Relaxed point defects in CaSnN2 (Pna21)

Each is one defect in a periodic cell, named by the atoms that it adds and removes. Nearby atoms may have rearranged, and its site needn't be the most stable one. Unless it was free, the lattice is the bulk crystal's, which may come from another functional.

N in place of one Sn atom (Ca16N33Sn15, charge +2, atomic moments summing to 0.6 μB), loosely relaxed in r2SCAN+rVV10:
64
Lattice="0 0 11.0977 -6.0576 -7.7619 5.5489 6.0576 -7.7619 5.5489" pbc="T T T"
N 0.609 -2.776 2.189
Sn -0.494 -1.185 2.803
N -0.271 -0.8 4.808
N 2.411 -6.613 5.034
N -0.528 -4.981 5.105
N -3.328 -6.656 5.185
Sn 0.403 -6.788 5.541
Sn 3.324 -4.852 5.557
Sn -2.547 -4.775 5.55
Ca 0.506 -2.922 5.553
N 0.261 -6.982 7.595
N 3.202 -4.691 7.62
N -2.727 -4.63 7.603
N 0.562 -10.539 7.837
N 3.596 -8.905 7.798
N -2.455 -8.907 7.876
Ca -3.498 -6.799 8.029
N 0.559 -2.669 8.071
Ca -0.472 -4.858 8.223
Sn -0.417 -0.899 8.199
Sn -3.432 -10.678 8.286
Sn 2.582 -10.681 8.261
Sn -0.426 -8.77 8.31
Ca 2.498 -6.816 8.282
N 2.806 -10.792 10.324
N -3.38 -10.828 10.353
N -0.286 -8.554 10.364
N -3.636 -6.604 10.454
N -0.602 -5.036 10.611
N 2.43 -6.638 10.682
N -0.223 -0.556 10.663
N -0.683 -12.575 10.803
Ca -2.556 -8.692 10.939
Ca 0.46 -2.987 10.898
Ca 0.565 -10.605 11.001
Ca 3.505 -8.689 11.039
Sn 0.399 -6.779 11.1
Sn -2.62 -4.902 11.073
Sn 3.485 -4.896 11.074
N 0.125 -15.173 11.445
N 0.214 -14.945 12.679
N -2.767 -4.719 13.139
N 3.411 -4.673 13.14
N 0.243 -6.957 13.156
N 0.613 -10.496 13.398
N -2.443 -8.903 13.389
Ca -0.49 -12.603 13.48
N 3.629 -8.845 13.536
Ca 2.502 -6.747 13.735
Ca -0.5 -4.844 13.773
Sn 2.612 -10.654 13.922
Sn -3.417 -10.642 13.915
Sn -0.416 -8.753 13.865
Ca -3.491 -6.817 13.864
N -0.625 -12.865 15.925
N -0.238 -8.598 15.926
N -3.327 -10.874 15.961
N 2.746 -10.849 15.969
Ca 0.44 -10.78 16.503
Ca 3.372 -8.696 16.513
Sn 0.446 -14.497 16.563
Ca -2.477 -8.809 16.587
N 0.329 -14.672 18.655
Ca -0.454 -12.618 19.493

N in place of one Sn atom (Ca16N33Sn15, charge -2, atomic moments summing to 0.6 μB), loosely relaxed in r2SCAN+rVV10:
64
Lattice="0 0 11.0977 -6.0576 -7.7619 5.5489 6.0576 -7.7619 5.5489" pbc="T T T"
N 0.545 -2.705 2.261
Sn -0.492 -1.086 3.026
N -0.508 -5.043 5.011
N 2.445 -6.598 5.081
N -3.34 -6.746 5.267
N -0.449 -0.948 5.257
Sn 0.428 -6.795 5.521
Sn -2.549 -4.937 5.521
Sn 3.437 -4.784 5.479
Ca 0.497 -3.071 5.483
N 5.628 -7.457 5.751
Sn -0.451 -0.959 7.527
N 0.318 -6.993 7.588
N -2.642 -4.638 7.595
N 3.208 -4.649 7.563
N 0.605 -10.521 7.816
N -2.41 -8.921 7.854
N 3.609 -8.943 7.892
Ca -3.601 -6.83 7.886
N 0.547 -2.711 7.939
Ca 2.594 -6.795 8.169
Sn 2.609 -10.723 8.298
Sn -3.477 -10.629 8.303
Sn -0.395 -8.772 8.307
Ca -0.444 -4.878 8.261
N 2.786 -10.906 10.347
N -3.421 -10.757 10.353
N -0.228 -8.556 10.369
N -3.558 -6.612 10.485
N -0.664 -12.549 10.65
N 2.45 -6.573 10.564
N -0.062 -0.582 10.604
N -0.547 -5.003 10.676
Ca 0.424 -2.876 10.892
Ca 0.531 -10.703 10.974
Ca -2.54 -8.66 10.956
Ca 3.277 -8.735 10.967
Sn 0.454 -6.763 11.08
Sn -2.596 -4.926 11.084
Sn 3.467 -4.828 11.068
N 0.333 -6.993 13.134
N -2.759 -4.758 13.15
N 3.276 -4.656 13.136
Ca -0.486 -12.683 13.414
N 0.641 -10.526 13.397
N -2.429 -8.875 13.401
N 3.577 -8.851 13.421
Ca -0.479 -4.863 13.716
Sn -0.389 -8.775 13.847
Ca 2.561 -6.765 13.799
Sn 2.661 -10.67 13.884
Sn -3.449 -10.623 13.867
Ca -3.639 -6.827 14.025
N 0.231 -14.749 14.122
N -3.408 -10.845 15.92
N -0.179 -8.611 15.899
N 2.865 -10.83 15.951
N -0.619 -12.656 16.102
Sn 0.415 -14.462 16.275
Ca 0.561 -10.727 16.499
Ca -2.45 -8.777 16.543
Ca 3.541 -8.652 16.528
N 0.31 -14.624 18.516
Ca -0.494 -12.612 19.403

N in place of one Sn atom (Ca16N33Sn15, charge -4, atomic moments summing to 0.6 μB), loosely relaxed in r2SCAN+rVV10:
64
Lattice="0 0 11.0977 -6.0576 -7.7619 5.5489 6.0576 -7.7619 5.5489" pbc="T T T"
N 0.535 -2.651 2.174
Sn -0.45 -0.999 2.977
N 2.439 -6.615 5.024
N -0.51 -5.031 4.976
N -0.442 -0.98 5.048
N -3.374 -6.734 5.183
Sn 3.379 -4.761 5.379
Sn 0.423 -6.792 5.474
Sn -2.555 -4.945 5.482
Ca 0.373 -2.977 5.607
N 5.608 -7.237 6.159
N 0.322 -6.989 7.546
N 3.333 -4.694 7.487
N -2.663 -4.665 7.567
N 0.636 -10.501 7.808
N -2.41 -8.946 7.808
N 3.624 -8.905 7.84
N 0.587 -2.825 7.932
Ca -3.558 -6.835 7.972
Ca 2.621 -6.792 8.148
Sn 2.651 -10.673 8.28
Sn -3.539 -10.622 8.291
Sn -0.4 -8.769 8.266
Ca -0.465 -4.891 8.269
Sn -0.446 -0.935 8.383
N 2.807 -10.893 10.33
N -3.551 -10.75 10.343
N -0.296 -8.521 10.326
N -0.736 -12.415 10.452
N 2.44 -6.596 10.543
N -3.516 -6.639 10.571
N -0.526 -4.972 10.684
Ca 0.542 -10.642 10.845
Ca 0.431 -2.779 10.834
Ca -2.574 -8.708 10.977
Ca 3.426 -8.739 11
Sn 0.441 -6.762 11.064
Sn -2.584 -4.909 11.076
Sn 3.447 -4.849 11.093
N -0.035 -0.507 11.286
Ca -0.368 -12.832 12.947
N 0.285 -7.013 13.115
N -2.715 -4.71 13.139
N 3.147 -4.683 13.156
N 0.597 -10.589 13.338
N 3.524 -8.897 13.322
N -2.438 -8.928 13.394
Ca -0.414 -4.811 13.676
Sn -3.433 -10.715 13.828
Sn 2.633 -10.672 13.83
Sn -0.406 -8.825 13.811
Ca 2.534 -6.832 13.752
Ca -3.597 -6.824 13.908
N 0.3 -14.626 14.193
N -3.368 -10.865 15.894
N 2.853 -10.828 15.91
N -0.199 -8.62 15.869
Sn 0.402 -14.558 16.365
N -0.591 -12.705 16.505
Ca 0.555 -10.75 16.463
Ca -2.487 -8.767 16.494
Ca 3.615 -8.638 16.522
N 0.324 -14.791 18.528
Ca -0.511 -12.653 19.212

Ca in place of one N atom (Ca17N31Sn16, charge +1), loosely relaxed in r2SCAN+rVV10:
64
Lattice="0 0 11.0977 -6.0576 -7.7619 5.5489 6.0576 -7.7619 5.5489" pbc="T T T"
N 0.669 -2.782 2.284
Sn -0.262 -1.033 2.647
N -0.344 -0.618 4.73
N -0.576 -4.923 4.912
N -3.56 -6.508 5.106
N 2.418 -6.575 5.226
Sn 0.291 -6.741 5.327
Ca 0.466 -2.847 5.409
Sn -2.553 -4.754 5.535
Sn 3.499 -4.81 5.595
N -0.021 -6.891 7.386
N -2.677 -4.622 7.592
N -2.481 -8.939 7.725
Ca 2.181 -6.85 7.749
N 3.472 -4.726 7.685
N 3.724 -8.723 7.774
N 0.625 -2.745 7.835
N 0.634 -10.416 7.947
Sn -0.509 -8.681 8.23
Ca -3.388 -6.774 8.168
Sn 2.718 -10.507 8.271
Ca -0.502 -4.765 8.256
Sn -0.267 -0.932 8.342
Sn -3.385 -10.656 8.358
Ca 4.438 -6.531 9.092
N 2.854 -10.716 10.329
N -0.312 -8.411 10.264
N -3.29 -10.794 10.427
N -0.143 -0.719 10.419
N 2.534 -6.558 10.504
N -3.5 -6.594 10.597
Ca 0.576 -10.484 10.729
N -0.516 -4.96 10.658
N -0.493 -12.63 10.756
Ca 0.535 -2.888 10.965
Sn 0.502 -14.444 11.119
Ca -2.49 -8.676 11.141
Sn 0.496 -6.72 11.065
Sn -2.556 -4.799 11.052
Ca 3.537 -8.693 11.204
Sn 3.478 -4.776 11.195
N 0.294 -7.016 13.112
N -2.721 -4.549 13.107
N 0.305 -14.607 13.196
N 3.389 -4.703 13.242
Ca -0.115 -12.199 13.415
N -2.655 -8.785 13.568
N 3.753 -8.803 13.572
Ca -0.464 -4.838 13.635
Sn -0.483 -8.918 13.664
Sn 2.558 -10.563 13.794
Ca -3.455 -6.655 13.822
Sn -3.411 -10.673 13.887
Ca 2.513 -6.804 13.879
N -0.237 -8.594 15.756
N 2.752 -10.809 15.892
N -3.299 -10.832 15.956
N -0.554 -12.762 16.051
Ca -2.529 -8.666 16.368
Ca 3.606 -8.692 16.371
Ca 0.527 -10.635 16.607
Sn 0.579 -14.47 16.678
N 0.36 -14.632 18.711
Ca -0.407 -12.56 19.405

Ca in place of one N atom (Ca17N31Sn16, charge +3), loosely relaxed in r2SCAN+rVV10:
64
Lattice="0 0 11.0977 -6.0576 -7.7619 5.5489 6.0576 -7.7619 5.5489" pbc="T T T"
N 0.684 -2.806 2.263
Sn -0.273 -1.077 2.651
N -0.337 -0.648 4.726
N -3.561 -6.571 5.023
N -0.658 -4.864 5.024
N 2.39 -6.557 5.261
Sn 0.286 -6.652 5.418
Ca 0.51 -2.833 5.438
Sn -2.685 -4.758 5.483
Sn 3.529 -4.835 5.595
N -0.089 -6.807 7.46
N -3.096 -4.534 7.537
N 3.586 -4.735 7.681
N -2.487 -8.915 7.824
N 3.692 -8.705 7.84
Ca 2.135 -6.758 7.869
N 0.696 -2.766 7.866
N 0.596 -10.404 7.956
Ca -3.441 -6.785 8.221
Ca -0.703 -4.671 8.183
Sn 2.687 -10.501 8.257
Sn -0.504 -8.638 8.259
Sn -0.296 -0.988 8.343
Sn -3.372 -10.679 8.365
Ca 4.486 -6.525 9.087
N 2.764 -10.714 10.316
N -0.247 -8.407 10.305
N -3.26 -10.827 10.428
N -0.233 -0.783 10.406
Ca 0.497 -10.551 10.524
N 2.509 -6.491 10.45
N -3.501 -6.596 10.632
N -0.579 -4.933 10.572
N -0.472 -12.706 10.721
Ca 0.581 -2.916 10.932
Ca -2.461 -8.687 11.015
Sn 0.484 -6.652 11.032
Sn 0.503 -14.532 11.061
Ca 3.485 -8.671 11.088
Sn -2.592 -4.788 11.065
Sn 3.503 -4.768 11.188
N 0.353 -6.919 13.104
N -2.76 -4.565 13.117
N 0.312 -14.677 13.151
N 3.44 -4.695 13.23
Ca 0.002 -12.342 13.282
N -2.297 -8.964 13.386
N 3.708 -8.793 13.468
Ca -3.34 -6.785 13.735
Ca -0.492 -4.795 13.716
Sn -0.259 -8.762 13.791
Sn -3.317 -10.713 13.891
Sn 2.535 -10.443 13.879
Ca 2.561 -6.742 13.909
N 2.679 -10.775 15.915
N -0.204 -8.525 15.853
N -3.211 -10.786 15.955
N -0.524 -12.8 16.111
Ca -2.487 -8.657 16.512
Ca 3.553 -8.659 16.504
Ca 0.452 -10.646 16.645
Sn 0.58 -14.522 16.698
N 0.438 -14.74 18.735
Ca -0.349 -12.637 19.341

Ca in place of one N atom (Ca17N31Sn16, charge +5), loosely relaxed in r2SCAN+rVV10:
64
Lattice="0 0 11.0977 -6.0576 -7.7619 5.5489 6.0576 -7.7619 5.5489" pbc="T T T"
N 0.574 -2.625 2.266
Sn -0.658 -1.184 2.882
N -0.268 -0.65 4.804
N -3.706 -6.67 5.009
N 2.367 -6.611 5.041
N -0.639 -4.95 5.204
Ca 0.5 -2.864 5.394
Sn -2.692 -4.887 5.513
Sn 3.376 -4.883 5.48
Sn 0.368 -6.756 5.563
Ca -4.134 -7.14 7.271
N 3.325 -4.704 7.548
N 0.123 -6.918 7.631
N -2.973 -4.988 7.617
N -2.513 -8.766 7.737
N 0.648 -2.673 7.721
N 0.591 -10.526 7.769
N 3.467 -8.843 7.929
Ca -0.474 -4.67 7.923
Sn -0.416 -8.82 8.185
Sn -3.444 -10.565 8.288
Ca 2.395 -6.746 8.264
Sn -0.512 -1.117 8.305
Sn 2.538 -10.677 8.406
Ca -2.029 -6.686 9.157
N -3.341 -10.838 10.325
N -0.528 -8.468 10.258
N -0.703 -5.108 10.416
N -0.356 -0.801 10.408
N -0.646 -12.73 10.549
N 2.628 -10.843 10.454
N 2.388 -6.671 10.654
Ca 0.358 -10.622 11.01
Ca 3.443 -8.716 11.022
N -3.572 -6.603 10.975
Ca 0.392 -2.98 10.957
Sn 0.381 -6.792 11.094
Sn 3.339 -4.904 11.1
Ca -2.645 -8.848 11.224
Sn -2.586 -4.733 11.261
N 0.217 -6.97 13.136
N 3.113 -4.656 13.144
N -2.554 -4.567 13.294
N 0.546 -10.565 13.439
N 3.566 -9.055 13.366
N -2.419 -8.946 13.577
Ca -3.329 -6.776 13.622
Ca 2.511 -6.87 13.745
Ca -0.553 -12.539 13.823
Sn 2.562 -10.82 13.861
Sn -3.453 -10.712 13.869
Sn -0.373 -8.767 13.894
Ca -0.314 -4.847 13.903
N -3.424 -10.918 15.91
N 2.747 -10.842 15.92
N -0.232 -8.558 15.946
N -0.648 -12.785 16.269
Ca -2.507 -8.812 16.267
Ca 0.5 -10.687 16.471
Ca 3.411 -8.691 16.56
Sn 0.445 -14.444 16.784
N 0.228 -14.706 18.953
Ca -0.674 -12.449 19.13
Sn 0.331 -14.436 21.22

Ca in place of one N atom (Ca17N31Sn16, charge +2, atomic moments summing to 0.7 μB), loosely relaxed in r2SCAN+rVV10:
64
Lattice="0 0 11.0977 -6.0576 -7.7619 5.5489 6.0576 -7.7619 5.5489" pbc="T T T"
N 0.678 -2.794 2.279
Sn -0.263 -1.053 2.646
N -0.348 -0.631 4.726
N -0.608 -4.897 4.954
N -3.559 -6.533 5.074
N 2.403 -6.567 5.248
Sn 0.286 -6.702 5.365
Ca 0.488 -2.84 5.414
Sn -2.604 -4.753 5.51
Sn 3.514 -4.823 5.597
N -0.055 -6.854 7.419
N -2.832 -4.583 7.57
N 3.52 -4.729 7.685
N -2.484 -8.931 7.76
N 3.713 -8.716 7.797
Ca 2.158 -6.81 7.795
N 0.653 -2.747 7.841
N 0.617 -10.41 7.964
Sn -0.511 -8.661 8.247
Ca -3.411 -6.779 8.183
Ca -0.589 -4.724 8.229
Sn 2.708 -10.502 8.267
Sn -0.281 -0.954 8.342
Sn -3.374 -10.67 8.356
Ca 4.447 -6.548 9.09
N 2.816 -10.712 10.328
N -0.292 -8.408 10.287
N -3.272 -10.813 10.422
N -0.175 -0.742 10.411
N 2.522 -6.533 10.479
Ca 0.539 -10.517 10.619
N -3.506 -6.593 10.604
N -0.542 -4.946 10.628
N -0.485 -12.663 10.736
Ca 0.556 -2.897 10.958
Sn 0.503 -14.476 11.1
Ca -2.487 -8.679 11.079
Sn 0.491 -6.691 11.052
Sn -2.572 -4.8 11.064
Ca 3.513 -8.685 11.169
Sn 3.491 -4.773 11.181
N 0.32 -6.975 13.11
N -2.744 -4.559 13.117
N 0.306 -14.635 13.18
N 3.415 -4.702 13.227
Ca -0.083 -12.259 13.391
N -2.503 -8.858 13.483
N 3.729 -8.794 13.543
Sn -0.377 -8.852 13.714
Ca -0.477 -4.821 13.667
Sn 2.561 -10.515 13.848
Ca -3.409 -6.713 13.787
Sn -3.377 -10.691 13.887
Ca 2.528 -6.772 13.898
N -0.215 -8.565 15.795
N 2.729 -10.797 15.915
N -3.266 -10.812 15.953
N -0.541 -12.774 16.05
Ca -2.505 -8.665 16.425
Ca 3.588 -8.674 16.428
Ca 0.501 -10.637 16.633
Sn 0.574 -14.489 16.677
N 0.393 -14.68 18.713
Ca -0.384 -12.599 19.379

Ca in place of one N atom (Ca17N31Sn16, charge +4, atomic moments summing to 0.6 μB), relaxed in r2SCAN+rVV10:
64
Lattice="0 0 11.0977 -6.0576 -7.7619 5.5489 6.0576 -7.7619 5.5489" pbc="T T T"
N 0.519 -2.602 2.359
Sn -0.547 -0.903 2.847
N -0.299 -0.669 4.912
N -3.709 -6.675 5
N 2.371 -6.629 5.048
N -0.642 -4.975 5.192
Ca 0.467 -2.86 5.31
Sn -2.692 -4.894 5.507
Sn 3.375 -4.889 5.483
Sn 0.368 -6.772 5.56
Ca -4.096 -7.109 7.274
N 0.126 -6.928 7.631
N -2.943 -4.973 7.617
N 3.329 -4.71 7.553
N -2.502 -8.782 7.741
N 0.654 -2.676 7.658
N 0.617 -10.529 7.778
Ca -0.456 -4.667 7.913
N 3.513 -8.834 7.98
Sn -0.412 -8.836 8.191
Sn -3.488 -10.564 8.285
Ca 2.405 -6.764 8.262
Sn -0.51 -1.126 8.263
Sn 2.589 -10.644 8.405
Ca -2.014 -6.689 9.16
N -3.337 -10.848 10.325
N -0.534 -8.469 10.268
N -0.701 -5.103 10.424
N -0.354 -0.836 10.358
N -0.653 -12.745 10.533
N 2.61 -10.864 10.456
N 2.384 -6.669 10.656
Ca 0.349 -10.64 11.005
Ca 3.448 -8.732 10.972
N -3.579 -6.597 10.962
Ca 0.378 -2.966 11.027
Sn 0.381 -6.792 11.101
Sn 3.336 -4.898 11.101
Ca -2.672 -8.851 11.217
Sn -2.597 -4.733 11.257
N 0.213 -6.973 13.146
N 3.109 -4.653 13.144
N 3.561 -9.054 13.333
N -2.577 -4.578 13.288
N 0.539 -10.586 13.443
N -2.427 -8.952 13.572
Ca -3.34 -6.776 13.622
Ca 2.517 -6.876 13.742
Ca -0.548 -12.597 13.824
Sn 2.566 -10.81 13.851
Sn -3.467 -10.72 13.859
Sn -0.38 -8.78 13.889
Ca -0.34 -4.826 13.893
N -3.454 -10.921 15.904
N 2.758 -10.83 15.914
N -0.246 -8.571 15.943
N -0.649 -12.775 16.284
Ca -2.521 -8.821 16.269
Ca 0.511 -10.691 16.474
Ca 3.446 -8.695 16.608
Sn 0.431 -14.455 16.797
N 0.231 -14.7 18.967
Ca -0.671 -12.444 19.133
Sn 0.319 -14.462 21.226

Ca in place of one Sn atom (Ca17N32Sn15, charge -2), relaxed in r2SCAN+rVV10:
64
Lattice="0 0 11.0977 -6.0576 -7.7619 5.5489 6.0576 -7.7619 5.5489" pbc="T T T"
N 0.548 -2.722 2.331
Sn -0.427 -0.931 2.796
N -0.363 -0.795 4.883
N -3.395 -6.671 5.014
N 2.473 -6.601 5.092
N -0.501 -5.003 5.09
Ca 0.417 -2.891 5.442
Sn 0.456 -6.77 5.537
Sn -2.55 -4.919 5.515
Sn 3.444 -4.786 5.519
N 0.306 -6.979 7.601
N -2.694 -4.674 7.588
N 3.275 -4.66 7.597
N 0.615 -10.498 7.823
N 0.598 -2.742 7.799
N -2.426 -8.91 7.87
N 3.602 -8.908 7.868
Ca -3.526 -6.795 8.193
Ca 2.582 -6.799 8.173
Ca -0.442 -4.834 8.191
Sn 2.631 -10.674 8.316
Sn -3.49 -10.636 8.332
Sn -0.401 -8.759 8.317
Sn -0.462 -1.028 8.349
N 2.8 -10.872 10.367
N -3.432 -10.787 10.384
N -0.264 -8.561 10.378
N -0.432 -1.019 10.364
N -0.673 -12.555 10.54
N -3.625 -6.648 10.643
N 2.435 -6.599 10.584
N -0.596 -5.045 10.595
Ca 0.396 -14.539 11.013
Ca 0.528 -10.687 11.001
Ca -2.539 -8.726 10.979
Ca 3.464 -8.715 10.972
Ca 0.487 -2.953 11.021
Sn 0.43 -6.772 11.084
Sn -2.613 -4.891 11.075
Sn 3.438 -4.854 11.087
N 0.317 -6.963 13.148
N -2.71 -4.687 13.133
N 3.258 -4.664 13.144
N 0.288 -14.673 13.322
N 3.569 -8.912 13.348
N 0.589 -10.508 13.406
N -2.414 -8.904 13.375
Ca -0.51 -12.596 13.757
Sn 2.614 -10.675 13.849
Ca -3.509 -6.814 13.773
Ca 2.583 -6.808 13.8
Ca -0.459 -4.838 13.793
Sn -3.462 -10.636 13.853
Sn -0.401 -8.748 13.862
N 2.689 -10.898 15.909
N -3.302 -10.83 15.914
N -0.222 -8.568 15.919
N -0.602 -12.779 16.199
Ca 0.47 -10.708 16.532
Ca -2.494 -8.712 16.548
Sn 0.398 -14.548 16.649
Ca 3.474 -8.768 16.55
N 0.252 -14.734 18.732
Ca -0.512 -12.571 19.321

Ca in place of one Sn atom (Ca17N32Sn15, charge -1, atomic moments summing to 0.7 μB), loosely relaxed in r2SCAN+rVV10:
64
Lattice="0 0 11.0977 -6.0576 -7.7619 5.5489 6.0576 -7.7619 5.5489" pbc="T T T"
N 0.567 -2.708 2.353
Sn -0.422 -0.909 2.772
N -0.331 -0.78 4.861
N -3.44 -6.66 5.033
N 2.468 -6.635 5.092
N -0.495 -5.005 5.096
Ca 0.438 -2.884 5.409
Sn 0.439 -6.785 5.541
Sn -2.549 -4.922 5.528
Sn 3.343 -4.831 5.573
N 0.313 -6.983 7.601
N -2.692 -4.688 7.597
N 3.277 -4.667 7.624
N 0.614 -10.5 7.84
N 0.611 -2.742 7.769
N -2.424 -8.893 7.886
N 3.607 -8.917 7.884
Ca -3.572 -6.79 8.17
Ca 2.583 -6.819 8.197
Ca -0.435 -4.835 8.193
Sn 2.635 -10.683 8.324
Sn -3.468 -10.631 8.311
Sn -0.395 -8.755 8.325
Sn -0.456 -1.045 8.339
N 2.793 -10.882 10.376
N -3.359 -10.808 10.373
N -0.244 -8.561 10.384
N -0.42 -1.007 10.359
N -0.76 -12.52 10.486
N -3.625 -6.641 10.637
N 2.443 -6.613 10.597
N -0.582 -5.037 10.604
Ca 0.351 -14.524 10.936
Ca 0.545 -10.659 11.016
Ca -2.519 -8.706 10.965
Ca 3.493 -8.723 10.955
Ca 0.483 -2.943 11.036
Sn 0.436 -6.767 11.093
Sn -2.602 -4.892 11.076
Sn 3.416 -4.859 11.087
N -2.709 -4.691 13.136
N 3.24 -4.672 13.144
N 0.221 -14.629 13.247
N 0.313 -6.967 13.155
N 3.584 -8.929 13.33
N 0.59 -10.523 13.404
N -2.407 -8.91 13.364
Sn 2.621 -10.683 13.849
Ca -3.486 -6.819 13.782
Ca 2.582 -6.832 13.784
Ca -0.453 -4.835 13.792
Ca -0.522 -12.583 13.852
Sn -3.463 -10.623 13.86
Sn -0.398 -8.757 13.858
N 2.7 -10.902 15.906
N -3.304 -10.824 15.919
N -0.233 -8.572 15.915
N -0.598 -12.766 16.289
Ca 0.491 -10.687 16.535
Ca 3.486 -8.788 16.568
Ca -2.504 -8.7 16.555
Sn 0.414 -14.55 16.673
N 0.265 -14.737 18.766
Ca -0.517 -12.562 19.183

Sn in place of one N atom (Ca16N31Sn17, charge +1), loosely relaxed in r2SCAN+rVV10:
64
Lattice="0 0 11.0977 -6.0576 -7.7619 5.5489 6.0576 -7.7619 5.5489" pbc="T T T"
N 0.607 -2.769 2.292
Sn -0.336 -1.028 2.711
N -0.321 -0.629 4.773
N -0.517 -4.997 4.871
N 2.463 -6.628 5.174
N -3.575 -6.512 5.165
Sn 0.374 -6.775 5.371
Ca 0.41 -2.862 5.449
Sn -2.472 -4.795 5.53
Sn 3.41 -4.817 5.619
N 0.061 -6.977 7.404
N -2.373 -4.637 7.571
N 3.105 -4.762 7.655
N -2.521 -8.924 7.785
N 3.689 -8.808 7.774
N 0.612 -2.685 7.859
N 0.626 -10.469 7.96
Ca 2.246 -6.948 7.955
Ca -3.439 -6.691 8.147
Sn -0.533 -8.721 8.226
Sn 2.733 -10.585 8.252
Ca -0.252 -4.824 8.269
Sn -3.471 -10.642 8.395
Sn -0.334 -0.934 8.358
N 2.913 -10.761 10.317
N -0.315 -8.451 10.27
N 2.513 -6.538 10.437
N -0.227 -0.684 10.414
N -3.353 -10.792 10.453
Ca 0.61 -10.542 10.484
N -3.547 -6.589 10.574
N -0.5 -4.956 10.664
N -0.543 -12.582 10.818
Sn 0.486 -6.739 11.027
Sn -2.55 -4.833 11.017
Ca 0.502 -2.839 10.986
Ca -2.535 -8.672 11.063
Ca 3.541 -8.632 11.055
Sn 0.464 -14.428 11.155
Sn 3.367 -4.795 11.247
N 0.313 -7.011 13.071
N -2.715 -4.607 13.067
N 0.334 -14.731 13.175
Sn 0.079 -11.544 13.26
N 3.224 -4.716 13.289
N 3.699 -8.835 13.449
N -2.604 -8.793 13.49
Ca -0.437 -4.846 13.613
Sn 2.761 -10.686 13.744
Sn -0.512 -8.792 13.711
Sn -3.438 -10.645 13.897
Ca 2.502 -6.85 13.879
Ca -3.454 -6.675 13.876
Ca -1.32 -13.788 14.482
N 2.747 -10.838 15.837
N -0.238 -8.613 15.783
N -3.31 -10.811 15.972
Ca 3.565 -8.716 16.439
N -0.612 -12.777 16.496
Ca -2.532 -8.668 16.463
Ca 0.517 -10.701 16.589
Sn 0.561 -14.511 16.758
N 0.387 -14.673 18.794
Ca -0.52 -12.6 19.25

Sn in place of one N atom (Ca16N31Sn17, charge +3), loosely relaxed in r2SCAN+rVV10:
64
Lattice="0 0 11.0977 -6.0576 -7.7619 5.5489 6.0576 -7.7619 5.5489" pbc="T T T"
N 0.544 -2.788 2.273
Sn -0.37 -0.928 2.584
N -0.212 -0.71 4.647
N 2.33 -6.717 4.963
N -3.775 -6.617 5.13
N -0.604 -5.07 5.226
Ca 0.402 -2.865 5.281
Sn 0.35 -6.906 5.53
Sn 3.205 -4.949 5.533
Sn -2.641 -4.947 5.604
N 0.2 -7.135 7.595
N 2.739 -4.714 7.559
N -2.663 -4.722 7.712
N 0.52 -2.531 7.669
N 0.668 -10.769 7.835
N -2.393 -8.96 7.914
N 3.598 -8.957 7.909
Ca -0.083 -4.723 7.917
Sn -0.325 -9.054 8.238
Sn 2.687 -10.769 8.343
Sn -3.473 -10.696 8.25
Ca 2.445 -6.91 8.281
Sn -0.459 -0.866 8.289
Ca -1.854 -6.803 8.794
N -3.396 -10.92 10.304
N -0.43 -8.567 10.287
N -3.712 -6.426 10.336
N -0.642 -5.176 10.326
N -0.346 -0.803 10.342
N 2.751 -10.919 10.416
N 2.415 -6.668 10.66
Ca 3.566 -8.737 10.845
Ca -2.722 -8.815 10.932
N -0.733 -12.83 11.016
Ca 0.481 -10.682 11.034
Sn 3.395 -4.872 11.037
Ca 0.368 -2.987 10.967
Sn 0.403 -6.845 11.082
Sn -2.534 -4.786 11.101
Sn 0.316 -14.639 11.321
N 0.217 -6.988 13.129
N -2.626 -4.767 13.138
N 3.368 -4.694 13.096
N 3.633 -8.855 13.245
N -2.445 -8.956 13.292
N 0.636 -10.521 13.429
Ca -1.039 -12.225 13.578
Ca 2.507 -6.825 13.643
Ca -3.498 -6.838 13.849
Sn -3.618 -10.556 13.852
Sn 2.691 -10.539 13.852
Sn -0.458 -8.769 13.867
Ca -0.425 -4.898 13.905
Sn 1.571 -13.368 14.029
N -0.685 -12.827 15.89
N -3.428 -10.847 15.896
N 2.735 -10.823 15.904
N -0.43 -8.65 15.928
Ca 0.44 -10.783 16.48
Sn 0.325 -14.486 16.618
Ca 3.463 -8.712 16.6
Ca -2.676 -8.727 16.667
N 0.327 -14.633 18.652
Ca -0.552 -12.685 19.569

Sn in place of one N atom (Ca16N31Sn17, charge +5), loosely relaxed in r2SCAN+rVV10:
64
Lattice="0 0 11.0977 -6.0576 -7.7619 5.5489 6.0576 -7.7619 5.5489" pbc="T T T"
N 0.525 -2.694 2.344
Sn -0.443 -0.985 2.838
N -0.244 -0.687 4.865
N 2.379 -6.607 5.001
N -3.772 -6.688 5.125
N -0.649 -4.973 5.192
Ca 0.498 -2.88 5.327
Sn -2.682 -4.855 5.446
Sn 3.385 -4.871 5.457
Sn 0.389 -6.764 5.551
Sn -4.124 -7.007 7.237
N 3.372 -4.71 7.528
N 0.163 -6.887 7.624
N -2.995 -5.066 7.566
N -2.637 -8.636 7.709
N 0.672 -2.712 7.67
N 0.607 -10.464 7.771
Ca -0.483 -4.676 7.937
N 3.605 -8.78 7.954
Sn -0.425 -8.76 8.165
Sn -3.494 -10.55 8.266
Ca 2.437 -6.736 8.274
Sn -0.506 -1.172 8.269
Sn 2.592 -10.572 8.396
Ca -2.07 -6.684 9.246
N -0.581 -8.442 10.237
N -3.307 -10.818 10.298
N -0.387 -0.878 10.362
N -0.64 -12.734 10.525
N 2.589 -10.832 10.451
N -0.72 -5.099 10.455
N 2.394 -6.68 10.68
Ca 0.32 -10.609 10.992
Ca 3.497 -8.728 10.966
Ca 0.397 -2.992 11.017
Sn 0.382 -6.793 11.099
N -3.565 -6.595 11.077
Sn 3.366 -4.905 11.095
Ca -2.684 -8.852 11.26
Sn -2.602 -4.723 11.319
N 0.235 -6.994 13.141
N 3.175 -4.618 13.137
N 3.569 -9.126 13.315
N 0.513 -10.595 13.442
N -2.62 -4.562 13.358
N -2.439 -8.941 13.608
Ca -3.389 -6.787 13.627
Ca 2.55 -6.873 13.7
Ca -0.488 -12.655 13.774
Sn 2.519 -10.829 13.867
Sn -3.441 -10.742 13.865
Sn -0.388 -8.778 13.905
Ca -0.35 -4.863 13.893
N -3.434 -10.936 15.906
N 2.725 -10.862 15.921
N -0.259 -8.56 15.962
N -0.632 -12.808 16.254
Ca -2.54 -8.826 16.265
Ca 0.469 -10.702 16.461
Ca 3.409 -8.703 16.586
Sn 0.44 -14.475 16.793
N 0.201 -14.729 18.982
Ca -0.621 -12.428 19.139
Sn 0.23 -14.497 21.246
